Relaxed structures: Al0.125Ga0.875N/Al0.9375Ga0.0625N on GaN(0001)

Each layer is strained to the substrate's lattice, and an alloy is one quasirandom cell.

A superlattice of the two layers (Al27Ga21N48), relaxed in r2SCAN:
96
Lattice="6.364 0 0 -3.182 5.5114 0 0 0 30.1963" pbc="T T T"
N 3.182 3.677 0.647
N 1.553 0.938 0.671
N 4.811 0.938 0.671
N 0 3.632 0.663
Al 0 1.841 1.283
Ga 3.182 1.837 1.275
Ga -1.588 4.591 1.283
Ga 1.588 4.591 1.283
N 3.182 1.838 3.23
N 0 1.879 3.194
N -1.556 4.574 3.25
N 1.557 4.573 3.25
Ga 1.584 0.922 3.837
Ga 4.78 0.922 3.837
Al 0 3.669 3.833
Ga 3.182 3.677 3.849
N 0 3.671 5.742
N 1.589 0.92 5.8
N 4.775 0.92 5.8
N 3.182 3.674 5.811
Ga 0 1.844 6.414
Ga 3.182 1.835 6.424
Ga -1.582 4.59 6.413
Ga 1.582 4.59 6.413
N 0 1.84 8.374
N 3.182 1.834 8.39
N -1.586 4.593 8.38
N 1.586 4.593 8.38
Ga 1.586 0.919 9.009
Ga 4.778 0.919 9.009
Ga 0 3.671 9.011
Ga 3.182 3.676 8.997
N 1.552 0.938 10.981
N 4.812 0.938 10.981
N 0 3.633 10.975
N 3.182 3.678 10.959
Al 0 1.84 11.584
Ga 3.182 1.835 11.571
Ga -1.587 4.592 11.582
Ga 1.587 4.592 11.582
N 3.182 1.838 13.527
N 0 1.88 13.494
N -1.555 4.573 13.549
N 1.555 4.573 13.549
Ga 1.584 0.922 14.139
Ga 4.78 0.922 14.139
Al 0 3.668 14.138
Ga 3.182 3.676 14.146
N 0 3.67 16.049
N 1.589 0.92 16.105
N 4.775 0.92 16.105
N 3.182 3.673 16.11
Al 0 1.843 16.647
Al -1.586 4.589 16.643
Al 1.586 4.589 16.643
Al 3.182 1.837 16.654
N 0 1.84 18.539
N 3.182 1.836 18.546
N -1.587 4.591 18.539
N 1.587 4.591 18.539
Al 1.59 0.918 19.101
Al 4.774 0.918 19.101
Al 0 3.673 19.107
Al 3.182 3.675 19.102
N 1.588 0.919 20.994
N 4.776 0.919 20.994
N 0 3.672 20.998
N 3.182 3.675 21
Al 0 1.836 21.565
Al 3.182 1.834 21.554
Al -1.589 4.594 21.557
Al 1.589 4.594 21.557
N 3.182 1.796 23.448
N -1.556 4.613 23.449
N 1.556 4.613 23.449
N 0 1.837 23.467
Al 1.591 0.919 24.032
Al 4.773 0.919 24.032
Al 0 3.674 24.032
Ga 3.182 3.674 24.039
N 1.592 0.919 25.932
N 4.772 0.919 25.932
N 0 3.675 25.932
N 3.182 3.674 25.996
Al 0 1.837 26.496
Al 3.182 1.829 26.514
Al -1.584 4.597 26.511
Al 1.584 4.597 26.511
N 0 1.837 28.391
N 3.182 1.831 28.409
N -1.586 4.597 28.405
N 1.586 4.597 28.405
Al 1.586 0.92 28.969
Al 4.778 0.92 28.969
Al 0 3.67 28.965
Al 3.182 3.676 28.951

A superlattice of the two layers (Al26Ga22N48), relaxed in r2SCAN:
96
Lattice="6.364 0 0 -3.182 5.5114 0 0 0 30.1963" pbc="T T T"
N 3.182 1.838 0.632
N 0 1.877 0.652
N -1.557 4.572 0.65
N 1.557 4.572 0.65
Ga 1.591 0.917 1.264
Ga 4.773 0.917 1.264
Al 0 3.675 1.257
Ga 3.182 3.675 1.266
N 1.592 0.918 3.223
N 4.772 0.918 3.223
N 0 3.675 3.164
N 3.182 3.674 3.228
Ga 0 1.845 3.83
Ga 3.182 1.836 3.848
Ga -1.583 4.59 3.836
Ga 1.583 4.59 3.836
N 0 1.84 5.791
N 3.182 1.835 5.813
N -1.586 4.593 5.802
N 1.586 4.593 5.802
Ga 1.586 0.92 6.429
Ga 4.778 0.92 6.429
Ga 0 3.671 6.431
Ga 3.182 3.677 6.421
N 1.553 0.938 8.401
N 4.811 0.938 8.401
N 0 3.633 8.395
N 3.182 3.678 8.38
Al 0 1.84 9.003
Ga 3.182 1.836 8.992
Ga -1.587 4.593 9.002
Ga 1.587 4.593 9.002
N 3.182 1.838 10.948
N 0 1.879 10.912
N -1.556 4.574 10.968
N 1.556 4.574 10.968
Ga 1.584 0.922 11.555
Ga 4.78 0.922 11.555
Al 0 3.669 11.55
Ga 3.182 3.677 11.564
N 1.588 0.919 13.516
N 4.776 0.919 13.516
N 0 3.671 13.457
N 3.182 3.675 13.523
Ga 0 1.845 14.134
Ga 3.182 1.836 14.138
Ga -1.583 4.589 14.13
Ga 1.583 4.589 14.13
N 0 1.841 16.099
N 3.182 1.837 16.105
N -1.588 4.591 16.1
N 1.588 4.591 16.1
Al 1.59 0.919 16.648
Al 4.774 0.919 16.648
Al 0 3.673 16.655
Al 3.182 3.675 16.65
N 1.588 0.919 18.54
N 4.776 0.919 18.54
N 0 3.671 18.545
N 3.182 3.675 18.546
Al 0 1.836 19.11
Al 3.182 1.834 19.099
Al -1.589 4.595 19.102
Al 1.589 4.595 19.102
N 0 1.837 21.01
N 3.182 1.796 20.99
N -1.556 4.613 20.992
N 1.556 4.613 20.992
Al 1.591 0.919 21.573
Al 4.773 0.919 21.573
Al 0 3.674 21.573
Ga 3.182 3.674 21.578
N 1.592 0.919 23.471
N 4.772 0.919 23.471
N 0 3.674 23.471
N 3.182 3.674 23.53
Al 0 1.837 24.035
Al 3.182 1.83 24.049
Al -1.585 4.596 24.046
Al 1.585 4.596 24.046
N 0 1.837 25.93
N 3.182 1.833 25.941
N -1.588 4.595 25.937
N 1.588 4.595 25.937
Al 1.589 0.918 26.5
Al 4.775 0.918 26.5
Al 0 3.673 26.496
Al 3.182 3.676 26.492
N 1.588 0.917 28.392
N 4.776 0.917 28.392
N 0 3.673 28.385
N 3.182 3.677 28.387
Al 3.182 1.838 28.94
Al -1.589 4.591 28.95
Al 1.589 4.591 28.95
Al 0 1.84 28.955
